Relaxed structures from a DFT study of these cases:
- N on O's site with added F near the interface of amorphous Al2O3 on amorphous InGaZnO4
- N on O's site near the interface of amorphous Al2O3 on amorphous InGaZnO4

They can include metastable forms and reference structures, such as a clean host or a free molecule. Learned potentials proposed many of the starting structures, and made any amorphous part.

A periodic cell (Al52Ga20In20NO157Zn20, charge +2, net moment 1 μB), relaxed in HSE06:
270
Lattice="11 0 0 0 11 0 0 0 25.6374" pbc="T T T"
Ga 8.296 3.667 0.259
O 7.564 9.436 0.281
O 0.256 9.888 0.265
In 2.545 3.867 0.468
Zn 6.844 0.192 0.647
Zn 3.566 0.5 0.659
O 5.678 7.159 0.651
Ga 5.746 5.269 0.961
O 8.981 5.273 0.959
In 10.942 6.109 1.066
In 3.541 7.487 1.089
O 1.383 7.676 1.123
In 9.402 9.054 1.101
O 5.896 3.157 1.182
O 3.883 5.26 1.419
O 3.106 2.183 1.631
O 9.005 2.626 1.613
O 3.332 9.766 1.554
O 0.349 0.917 1.746
Zn 10.917 2.838 1.67
Zn 1.463 9.617 1.852
O 0.839 4.459 2.171
O 5.703 0.264 2.273
O 9.708 7.447 2.49
Ga 5.802 2.054 2.605
O 8.806 10.392 2.714
O 6.37 5.452 2.788
Zn 8.485 5.687 2.791
Ga 10.383 0.225 3.148
O 4.267 7.678 3.052
Zn 4.474 4.684 3.282
Ga 2.869 1.958 3.415
In 4.335 9.868 3.394
Zn 8.757 2.753 3.512
O 0.477 9.684 3.556
O 1.18 6.718 3.804
O 4.617 2.753 3.898
Ga 1.224 4.843 3.946
Ga 10.808 7.913 3.923
O 7.066 1.934 3.975
In 6.106 7.234 3.972
O 2.981 0.307 4.119
O 9.203 4.497 4.152
O 1.62 2.904 4.3
O 9.99 1.463 4.4
O 3.092 5.094 4.544
Zn 2.999 7.088 4.543
O 6.039 9.322 4.532
In 7.542 10.862 4.508
O 7.879 6.928 4.966
Zn 1.714 10.141 5.091
O 3.172 8.886 5.219
Ga 5.771 2.317 5.532
Zn 10.947 2.632 5.613
O 4.996 6.763 5.707
O 10.556 7.936 5.701
O 0.605 4.643 5.776
In 8.254 5.052 5.856
O 8.884 10.159 5.918
O 6.438 0.716 6.146
O 6.514 3.94 6.112
In 2.591 3.766 6.151
In 4.834 8.692 6.477
O 4.138 2.334 6.58
Zn 0.136 6.3 6.605
In 8.656 8.188 6.571
Zn 5.275 5.285 6.858
O 0.981 10.466 6.859
O 1.376 2.274 7.046
O 9.626 2.332 7.206
Zn 2.715 0.775 7.311
O 9.246 6.123 7.338
In 9.926 0.179 7.387
O 6.782 8.752 7.532
O 1.523 7.177 7.623
O 4.166 10.399 7.61
O 3.662 4.636 7.802
Ga 0.949 8.878 7.885
In 6.321 10.899 8.081
Ga 4.324 2.847 8.422
O 10.133 8.921 8.413
O 6.41 5.616 8.487
O 4.305 7.759 8.533
In 7.992 2.682 8.576
O 8.284 0.326 8.749
O 5.961 1.934 8.739
In 0.294 2.833 8.742
Zn 2.865 6.334 8.693
N 7.375 4.812 8.919
O 3.055 1.646 9.191
Ga 3.801 9.441 9.245
Zn 9.183 5.591 9.31
O 1.984 9.551 9.308
O 10.901 0.835 9.381
In 6.264 7.698 9.353
O 9.633 3.67 9.642
O 1.586 3.956 9.926
O 5.516 9.837 9.899
Zn 1.652 0.259 10.056
Ga 9.802 8.147 10.074
O 4.555 3.519 10.239
O 8.088 7.413 10.215
O 10.62 6.536 10.35
In 9.278 0.38 10.671
Zn 5.931 2.112 10.739
O 2.874 6.374 10.679
O 7.868 1.957 10.79
Ga 2.758 2.815 10.825
Ga 4.209 5.122 11.066
O 5.48 6.427 11.219
O 9.805 9.49 11.346
In 1.053 5.424 11.456
O 1.974 1.354 11.578
In 9.124 3.268 11.725
O 3.382 9.381 11.659
Zn 5.191 10.372 11.898
Zn 7.591 6.61 11.976
Ga 4.285 7.712 11.999
O 5.266 1.219 12.27
O 10.926 3.832 12.299
O 3.123 4.149 12.251
O 7.968 4.806 12.446
O 5.854 8.63 12.415
O 10.046 1.135 12.582
Ga 0.867 1.285 13.01
Ga 9.844 8.955 13.132
O 8.317 7.88 13.335
O 0.6 8.311 13.316
Ga 2.337 9.2 13.252
O 3.277 7.434 13.467
O 0.888 5.631 13.602
Ga 6.029 1.895 13.779
O 7.847 2.317 13.875
O 5.8 3.759 13.869
O 1.513 10.795 13.873
Zn 3.935 4.232 13.975
Ga 6.749 8.686 14.006
Al 0.099 4.123 14.088
Al 7.652 4.178 14.076
O 1.012 2.589 14.249
O 6.58 10.475 14.277
Al 0.741 7.047 14.56
O 9.581 10.011 14.603
In 9.233 1.064 14.814
O 9.437 4.119 14.821
O 3.138 9.321 15.047
O 7.355 5.646 15.081
O 4.101 5.777 15.35
Al 3.654 7.602 15.31
O 5.734 7.722 15.345
O 5.395 1.533 15.514
O 10.248 7.293 15.467
Al 1.962 10.496 15.63
O 3.137 3.496 15.711
O 1.981 6.891 15.756
Al 6.286 0.043 15.892
Al 5.771 5.855 15.918
Al 8.708 6.507 15.913
Al 1.327 2.56 16.036
O 0.721 4.338 16.007
Al 2.417 5.164 16.107
Al 9.874 9.006 16.06
O 2.225 1.079 16.279
O 10.48 2.004 16.306
O 8.232 8.245 16.347
O 7.946 0.373 16.395
O 0.502 9.705 16.372
Al 4.627 2.84 16.479
Al 9.759 3.669 16.641
O 5.725 4.207 16.781
O 5.573 9.805 16.891
Al 6.573 8.272 17.009
O 8.062 2.941 17.241
O 8.937 5.266 17.184
O 3.933 7.728 17.301
O 6.609 6.447 17.463
Al 7.272 4.482 17.617
O 2.741 10.243 17.67
Al 7.939 1.31 17.875
O 2.515 5.266 17.859
Al 4.184 9.36 17.864
O 4.244 2.045 17.968
O 1.511 2.648 18.023
Al 2.614 1.113 18.139
Al 0.997 9.646 18.086
Al 2.73 6.938 18.355
O 10.325 3.585 18.466
O 1.382 8.018 18.592
O 10.197 9.165 18.557
O 6.482 0.658 18.651
Al 10.915 1.888 18.748
Al 1.157 4.371 18.663
O 0.885 0.277 18.833
O 9.364 0.941 18.827
O 6.804 8.564 18.767
O 0.132 5.813 18.902
Al 9.468 5.118 19.229
Al 7.232 6.847 19.21
O 7.49 4.809 19.346
Al 10.706 7.506 19.307
O 8.967 6.894 19.39
Al 5.097 1.586 19.489
O 4.561 9.394 19.64
Al 9.495 10.376 19.658
Al 6.388 10.037 19.808
O 3.329 0.933 19.887
O 3.483 6.777 19.947
O 1.907 4.28 20.346
O 5.973 6.444 20.402
O 0.491 1.968 20.479
O 5.985 2.862 20.457
O 8.003 10.268 20.509
Al 1 0.232 20.733
Al 6.17 4.67 20.798
Al 4.858 7.816 20.753
O 5.565 0.413 20.88
O 9.806 4.723 20.939
O 2.086 9.787 20.855
Al 3.761 10.522 20.94
O 0.125 7.516 21.029
Al 2.973 5.519 21.067
O 10.464 10.408 21.083
Al 1.347 3.047 21.501
O 6.208 8.857 21.46
O 4.389 4.614 21.658
Al 6.6 1.709 21.806
Al 0.071 5.81 21.822
Al 1.682 8.199 21.786
O 3.627 8.247 22.025
Al 7.622 9.659 22.123
O 8.273 2.35 22.217
O 1.838 6.305 22.159
O 7.218 4.866 22.295
Al 8.9 4.196 22.38
O 1.015 0.496 22.537
O 2.714 2.482 22.531
O 0.456 3.998 22.645
O 3.871 10.947 22.748
Al 4.162 3.405 22.932
Al 10.63 10.255 22.871
O 7.016 0.132 23.009
O 9.072 9.084 22.974
O 5.617 2.424 23.125
O 9.792 5.946 23.089
Al 2.479 0.866 23.32
O 0.791 8.886 23.289
O 5.053 6.449 23.645
Al 4.151 7.904 23.649
Al 6.604 5.762 23.69
Al 5.364 10.822 23.696
Al 8.686 1.68 23.823
Al 9.284 7.472 23.752
O 10.003 0.519 24.175
O 9.326 3.507 24.175
O 7.593 7.162 24.202
Al 0.103 3.898 24.328
O 5.37 9.128 24.252
O 4.079 3.493 24.706
O 2.833 8.01 24.78
O 2.135 0.528 24.973
Al 5.72 2.614 25.012
Al 1.043 8.397 25.017
O 7.503 1.93 25.141
O 6.688 4.578 25.063
O 5.189 0.797 25.181
O 1.042 5.098 25.197
O 10.271 7.664 25.216
Al 6.55 8.201 25.195
O 0.574 2.559 25.376
Al 0.427 0.72 25.515

A periodic cell (Al52Ga20In20NO157Zn20, charge +1), relaxed in HSE06:
270
Lattice="11 0 0 0 11 0 0 0 25.6374" pbc="T T T"
Ga 8.291 3.688 0.252
O 7.551 9.45 0.281
O 0.248 9.895 0.255
In 2.535 3.886 0.466
Zn 3.527 0.528 0.649
O 5.672 7.173 0.649
Zn 6.831 0.206 0.67
Ga 5.742 5.285 0.968
O 8.966 5.297 0.963
In 10.934 6.123 1.058
In 3.542 7.51 1.091
O 1.382 7.691 1.11
In 9.394 9.082 1.094
O 5.878 3.173 1.181
O 3.875 5.282 1.412
O 3.084 2.2 1.635
O 9.002 2.648 1.604
O 3.333 9.794 1.563
O 0.331 0.924 1.729
Zn 10.919 2.848 1.659
Zn 1.456 9.633 1.845
O 0.833 4.478 2.163
O 5.757 0.3 2.338
O 9.701 7.481 2.479
Ga 5.822 2.105 2.633
O 8.798 10.435 2.704
O 6.362 5.475 2.798
Zn 8.475 5.738 2.799
O 4.275 7.694 3.061
Ga 10.38 0.251 3.156
Zn 4.463 4.735 3.29
Ga 2.885 2.002 3.434
In 4.334 9.894 3.408
Zn 8.783 2.799 3.505
O 0.472 9.707 3.552
O 1.174 6.753 3.757
O 4.625 2.813 3.904
Ga 1.222 4.883 3.942
Ga 10.799 7.935 3.917
O 7.082 2.034 4.004
In 6.098 7.243 4.029
O 2.977 0.342 4.12
O 9.222 4.543 4.146
O 1.638 2.966 4.302
O 10.028 1.522 4.387
O 3.084 5.157 4.543
Zn 2.976 7.127 4.533
O 6.032 9.344 4.544
In 7.514 10.906 4.488
O 7.92 6.96 4.942
Zn 1.708 10.169 5.095
O 3.169 8.911 5.207
Ga 5.799 2.41 5.582
Zn 10.951 2.713 5.613
O 10.567 7.942 5.697
O 0.607 4.716 5.777
O 5.052 6.755 5.786
In 8.287 5.089 5.861
O 8.93 10.221 5.856
O 6.438 0.769 6.119
In 2.61 3.839 6.17
O 6.588 3.978 6.299
In 4.812 8.714 6.5
O 4.149 2.399 6.569
In 8.696 8.254 6.557
Zn 0.132 6.342 6.675
O 0.971 10.507 6.853
O 1.347 2.343 7.024
Zn 5.403 5.421 7.139
O 9.581 2.442 7.198
In 9.932 0.288 7.332
Zn 2.718 0.816 7.29
O 9.21 6.158 7.387
O 6.847 8.828 7.471
O 1.534 7.246 7.643
O 4.19 10.447 7.614
O 3.647 4.663 7.839
Ga 0.958 8.951 7.943
In 6.315 10.967 8.046
Ga 4.278 2.868 8.45
O 4.349 7.869 8.48
O 10.152 8.908 8.468
In 7.984 2.747 8.624
O 8.297 0.334 8.689
O 5.976 2.017 8.711
Zn 2.894 6.421 8.682
In 0.309 2.91 8.757
N 6.129 5.648 8.987
O 3.026 1.656 9.095
O 7.273 4.795 9.243
O 10.905 0.894 9.332
In 6.413 7.836 9.277
Ga 3.836 9.482 9.306
O 2.011 9.64 9.325
Zn 9.133 5.628 9.354
O 9.607 3.73 9.65
O 1.589 4.057 9.906
O 5.603 9.886 9.872
Zn 1.712 0.404 10.003
Ga 9.893 8.101 10.144
O 4.518 3.454 10.344
O 8.181 7.324 10.259
Ga 4.909 5.264 10.43
O 10.766 6.519 10.381
In 9.29 0.328 10.602
O 3.409 6.417 10.565
O 7.869 1.926 10.735
Zn 5.918 2.015 10.723
Ga 2.748 3.056 10.996
O 9.802 9.469 11.374
O 2.023 1.468 11.548
In 1.055 5.348 11.585
O 3.438 9.301 11.62
In 9.153 3.161 11.751
Ga 4.264 7.481 11.961
Zn 5.213 10.265 11.962
O 5.494 5.916 12.054
Zn 7.541 6.507 12.059
O 5.878 8.441 12.242
O 5.273 1.145 12.258
O 10.991 3.648 12.335
O 2.796 4.283 12.376
O 10.043 1.075 12.483
O 8.131 4.744 12.515
Ga 0.857 1.307 12.925
Ga 9.823 8.978 13.182
Ga 2.341 9.147 13.186
Zn 4.306 4.778 13.422
O 3.215 7.393 13.438
O 8.325 7.853 13.353
O 0.572 8.312 13.372
O 0.552 5.645 13.634
Ga 5.993 1.895 13.75
O 1.546 10.784 13.748
O 7.839 2.215 13.833
O 5.854 3.737 13.929
Ga 6.696 8.564 13.921
Al 0.05 4.029 14.138
Al 7.69 4.102 14.102
O 6.444 10.335 14.186
O 0.781 2.396 14.364
Al 0.66 7.039 14.618
O 9.572 10.031 14.666
In 9.293 1.106 14.864
O 9.401 3.898 14.889
O 3.112 9.282 15.017
O 7.397 5.608 15.087
O 4.112 5.724 15.272
Al 3.622 7.556 15.278
O 5.708 7.66 15.303
O 5.357 1.473 15.459
Al 1.925 10.488 15.499
O 10.226 7.306 15.601
O 1.978 6.805 15.714
O 3.058 3.412 15.771
Al 6.242 10.974 15.791
Al 5.774 5.787 15.874
O 0.688 4.283 15.995
Al 2.449 5.075 16.049
Al 8.666 6.528 15.987
Al 1.382 2.527 16.073
Al 9.85 9.025 16.166
O 7.878 0.365 16.335
O 2.217 0.999 16.277
O 0.534 9.69 16.326
Al 4.587 2.804 16.409
O 8.181 8.258 16.361
O 10.485 1.924 16.527
Al 9.758 3.619 16.695
O 5.707 4.165 16.765
O 5.551 9.773 16.857
Al 6.522 8.238 16.979
O 8.923 5.226 17.202
O 8.041 2.902 17.284
O 3.919 7.699 17.278
O 6.602 6.412 17.43
Al 7.243 4.439 17.617
O 2.768 10.223 17.747
Al 7.893 1.251 17.848
O 2.498 5.238 17.822
O 4.267 1.994 17.93
Al 4.19 9.325 17.863
O 1.532 2.611 18.029
Al 1.038 9.637 18.028
Al 2.634 1.079 18.123
Al 2.704 6.903 18.318
O 10.154 9.142 18.428
O 10.331 3.575 18.491
Al 10.88 1.832 18.624
Al 1.153 4.335 18.643
O 1.36 8.002 18.555
O 6.465 0.598 18.666
O 0.848 0.231 18.808
O 9.313 0.89 18.81
O 6.744 8.524 18.751
O 0.131 5.795 18.897
Al 9.459 5.106 19.203
Al 7.206 6.817 19.188
O 7.457 4.803 19.343
O 8.949 6.887 19.347
Al 10.695 7.488 19.254
Al 5.089 1.563 19.469
O 4.553 9.375 19.65
Al 9.482 10.331 19.611
Al 6.373 10.01 19.798
O 3.325 0.937 19.888
O 3.453 6.762 19.924
O 1.89 4.258 20.333
O 0.46 1.94 20.424
O 5.948 6.429 20.395
O 5.965 2.848 20.451
O 7.999 10.196 20.488
Al 0.97 0.218 20.69
Al 4.836 7.802 20.74
Al 6.15 4.659 20.791
O 5.557 0.397 20.888
O 9.766 4.739 20.926
O 2.077 9.785 20.851
Al 3.749 10.52 20.929
Al 2.946 5.503 21.048
O 0.103 7.522 20.986
O 10.453 10.355 21.042
Al 1.302 3.015 21.463
O 6.186 8.833 21.475
O 4.366 4.606 21.658
Al 6.579 1.702 21.796
Al 0.04 5.816 21.785
Al 1.664 8.192 21.759
O 3.602 8.219 22.016
O 1.801 6.293 22.132
Al 7.603 9.643 22.114
O 8.25 2.348 22.215
O 7.199 4.859 22.294
Al 8.886 4.189 22.37
O 0.979 0.489 22.506
O 2.678 2.473 22.518
O 0.409 3.968 22.615
O 3.851 10.94 22.747
Al 10.61 10.242 22.838
Al 4.132 3.387 22.921
O 7.011 0.127 23.006
O 9.058 9.082 22.971
O 5.59 2.402 23.123
O 9.787 5.952 23.08
Al 2.445 0.854 23.292
O 0.774 8.876 23.272
Al 4.144 7.913 23.639
Al 6.592 5.766 23.685
O 5.042 6.455 23.653
Al 9.278 7.472 23.749
Al 5.35 10.834 23.694
Al 8.658 1.671 23.819
O 9.982 0.516 24.162
O 9.305 3.513 24.173
O 7.584 7.166 24.199
O 5.36 9.137 24.247
Al 0.088 3.898 24.307
O 4.06 3.489 24.698
O 2.83 8.03 24.777
O 2.11 0.53 24.952
Al 5.703 2.617 25.015
Al 1.036 8.405 25.004
O 7.484 1.936 25.143
O 6.677 4.589 25.063
O 5.175 0.796 25.197
O 1.026 5.1 25.181
O 10.263 7.673 25.212
Al 6.543 8.211 25.189
O 0.556 2.563 25.362
Al 0.403 0.726 25.499

A periodic cell (Al52Ga20In20NO157Zn20, net moment 1 μB), relaxed in HSE06:
270
Lattice="11 0 0 0 11 0 0 0 25.6374" pbc="T T T"
O 7.576 9.46 0.213
O 0.265 9.903 0.228
Ga 8.307 3.749 0.287
In 2.584 3.948 0.483
Zn 6.91 0.224 0.646
O 5.701 7.19 0.639
Zn 3.54 0.543 0.662
O 8.982 5.331 1.041
In 9.406 9.07 1.039
Ga 5.684 5.303 1.06
In 10.958 6.127 1.142
In 3.578 7.515 1.058
O 1.391 7.704 1.11
O 5.835 3.219 1.166
O 3.835 5.394 1.28
O 3.05 2.206 1.628
O 9.085 2.686 1.599
Zn 10.995 2.881 1.612
O 3.337 9.806 1.577
O 0.387 0.949 1.721
Zn 1.459 9.632 1.823
O 0.921 4.471 2.181
O 5.817 0.284 2.318
O 9.656 7.529 2.507
O 8.807 10.555 2.477
Ga 5.824 2.105 2.563
O 6.374 5.559 2.853
Zn 8.434 5.806 2.883
Ga 10.372 0.279 3.082
O 4.286 7.694 3.068
Ga 2.847 2.015 3.426
Zn 8.87 2.851 3.51
O 0.408 9.709 3.494
In 4.273 9.873 3.456
O 1.058 6.706 3.711
O 7.178 2.049 3.811
O 4.603 2.653 3.87
Zn 4.979 4.665 3.967
Ga 1.333 4.862 3.975
Ga 10.734 7.961 3.952
O 2.906 0.341 4.118
In 7.383 10.902 4.123
O 9.328 4.572 4.193
Zn 2.875 7.111 4.262
In 6.011 7.322 4.279
O 1.639 2.996 4.356
O 6.029 9.378 4.392
O 10.116 1.442 4.481
O 3.202 5.175 4.567
O 7.9 6.917 4.987
Zn 1.616 10.175 5.031
O 2.973 8.823 5.126
Ga 5.696 2.393 5.503
O 6.142 4.192 5.517
O 8.744 10.059 5.497
Zn 0.182 2.908 5.697
O 10.605 8.087 5.747
O 6.561 0.86 5.928
O 0.854 4.902 5.902
In 8.287 5.018 5.884
O 5.055 6.848 6.122
In 2.81 4.061 6.391
In 9.779 0.508 6.487
O 4.145 2.332 6.593
In 8.633 8.226 6.571
Zn 0.274 6.537 6.739
O 0.829 10.727 6.727
In 3.868 8.304 6.933
Zn 2.762 0.946 7.128
O 9.818 2.539 7.068
O 1.541 2.548 7.212
O 4.152 10.397 7.305
Zn 5.662 5.447 7.394
O 9.377 6.329 7.413
O 1.729 7.697 7.619
N 7.423 4.391 7.661
In 6.366 10.821 7.672
O 7.049 8.815 7.812
Ga 0.829 9.313 7.935
O 4.023 4.517 8.011
O 8.439 0.409 8.149
In 8.097 2.539 8.483
Ga 4.427 2.728 8.563
O 6.073 1.861 8.661
O 10.146 9.082 8.676
In 0.243 3.029 8.812
Zn 8.521 5.537 9.026
O 4.202 8.325 9.024
O 3.347 1.17 9.13
Ga 3.891 10.223 9.201
O 5.963 6.121 9.317
O 1.984 9.779 9.361
O 10.969 1.123 9.597
O 9.416 3.838 9.611
Zn 2.266 7.597 9.585
In 6.3 8.16 9.664
O 5.705 10.371 9.801
O 1.66 3.912 10.019
In 9.379 10.928 9.989
Zn 1.678 0.526 10.15
O 8.338 7.078 10.248
Ga 9.998 7.92 10.168
O 4.518 3.445 10.377
Ga 4.718 5.3 10.384
O 0.499 6.941 10.412
Zn 6.147 1.237 10.559
O 8.101 1.512 10.577
O 3.236 6.433 10.769
Ga 2.865 3.036 11.188
O 9.749 9.386 11.329
In 1.191 5.336 11.614
O 2.186 1.431 11.729
In 9.187 2.849 11.737
O 3.386 9.363 11.866
Zn 7.546 6.279 11.988
Ga 4.228 7.519 12
O 5.895 8.486 11.97
O 5.445 5.935 12.053
O 5.267 1.214 12.243
O 10.932 3.709 12.257
O 8.11 4.519 12.405
Zn 4.994 10.332 12.425
O 2.839 4.273 12.516
O 10.132 1.103 12.807
Ga 0.954 1.278 13.075
Ga 9.794 8.943 13.126
O 8.3 7.759 13.23
Ga 2.286 9.115 13.349
O 0.543 8.281 13.443
Zn 4.349 4.899 13.451
O 3.263 7.357 13.53
Ga 5.939 2.036 13.703
O 0.598 5.616 13.661
O 7.789 2.186 13.788
Ga 6.688 8.438 13.779
O 1.54 10.757 13.931
O 5.872 3.837 14.034
Al 0.052 4.002 14.043
Al 7.753 4.058 14.069
O 6.246 10.186 14.086
O 1.018 2.557 14.344
O 9.488 9.939 14.616
Al 0.651 6.984 14.67
In 9.306 1.068 14.799
O 9.447 3.826 14.85
O 7.472 5.579 15.049
O 3.114 9.233 15.124
O 5.746 7.606 15.232
Al 3.647 7.509 15.341
O 5.317 1.45 15.384
O 4.132 5.701 15.362
O 10.204 7.238 15.624
Al 1.952 10.442 15.672
Al 6.185 10.932 15.684
Al 5.834 5.687 15.834
O 1.98 6.777 15.764
O 3.08 3.411 15.854
Al 1.41 2.534 16.096
O 0.676 4.274 16.145
Al 2.458 5.054 16.107
Al 8.64 6.493 16.066
Al 9.834 8.974 16.075
O 7.823 0.32 16.228
O 2.244 1.007 16.322
Al 4.602 2.763 16.424
O 8.191 8.247 16.377
O 0.471 9.665 16.385
O 10.533 1.88 16.458
Al 9.836 3.582 16.669
O 5.754 4.1 16.786
O 5.535 9.751 16.805
Al 6.512 8.216 16.939
O 8.083 2.81 17.246
O 8.932 5.145 17.205
O 3.965 7.669 17.302
O 6.659 6.388 17.369
Al 7.29 4.322 17.626
O 2.729 10.168 17.702
Al 7.902 1.157 17.78
O 4.298 1.934 17.936
O 2.532 5.219 17.875
Al 4.191 9.315 17.851
O 1.539 2.579 18.075
Al 0.986 9.585 18.094
Al 2.635 1.059 18.153
Al 2.736 6.884 18.342
O 10.32 3.514 18.505
Al 1.146 4.313 18.622
O 1.376 7.952 18.577
O 10.189 9.094 18.564
O 6.489 0.538 18.652
Al 10.89 1.795 18.651
O 6.731 8.492 18.72
O 0.867 0.207 18.839
O 9.328 0.815 18.755
O 0.114 5.753 18.891
Al 9.458 5.051 19.212
Al 7.204 6.782 19.15
O 7.464 4.744 19.335
O 8.94 6.835 19.334
Al 10.693 7.44 19.28
Al 5.119 1.51 19.475
O 4.55 9.352 19.634
Al 9.482 10.305 19.654
Al 6.38 9.969 19.792
O 3.341 0.887 19.89
O 3.468 6.746 19.95
O 1.871 4.253 20.339
O 5.953 6.39 20.357
O 0.448 1.917 20.454
O 5.984 2.805 20.455
O 7.994 10.172 20.502
Al 0.968 0.202 20.723
Al 4.849 7.768 20.738
Al 6.153 4.625 20.788
O 5.571 0.356 20.882
O 9.77 4.708 20.941
O 2.06 9.761 20.851
Al 3.751 10.469 20.945
O 0.104 7.476 21.006
Al 2.949 5.478 21.052
O 10.438 10.374 21.086
Al 1.301 3.008 21.468
O 6.2 8.789 21.454
O 4.373 4.573 21.637
Al 6.597 1.665 21.811
Al 0.059 5.779 21.805
Al 1.66 8.172 21.768
O 3.615 8.253 22
O 1.828 6.286 22.148
Al 7.592 9.62 22.129
O 8.259 2.344 22.241
O 7.186 4.852 22.302
Al 8.871 4.198 22.386
O 0.993 0.467 22.535
O 2.687 2.455 22.497
O 0.444 3.983 22.63
O 3.861 10.937 22.751
Al 4.142 3.362 22.908
Al 10.604 10.237 22.869
O 6.995 0.107 23.002
O 9.056 9.072 22.983
O 5.605 2.389 23.122
O 9.787 5.936 23.082
Al 2.462 0.853 23.3
O 0.763 8.855 23.27
O 5.037 6.459 23.601
Al 4.148 7.921 23.625
Al 6.579 5.758 23.706
Al 5.349 10.841 23.718
Al 9.283 7.458 23.752
Al 8.694 1.716 23.856
O 9.985 0.523 24.174
O 9.313 3.536 24.187
O 7.585 7.16 24.182
O 5.365 9.135 24.236
Al 0.099 3.92 24.318
O 4.06 3.474 24.673
O 2.832 8.052 24.757
O 2.136 0.526 24.957
Al 5.713 2.644 25.014
Al 1.043 8.393 25.002
O 6.689 4.609 25.096
O 5.191 0.81 25.211
O 7.5 1.956 25.168
O 1.002 5.117 25.214
O 10.271 7.659 25.216
Al 6.555 8.215 25.178
O 0.566 2.558 25.324
Al 0.429 0.733 25.488
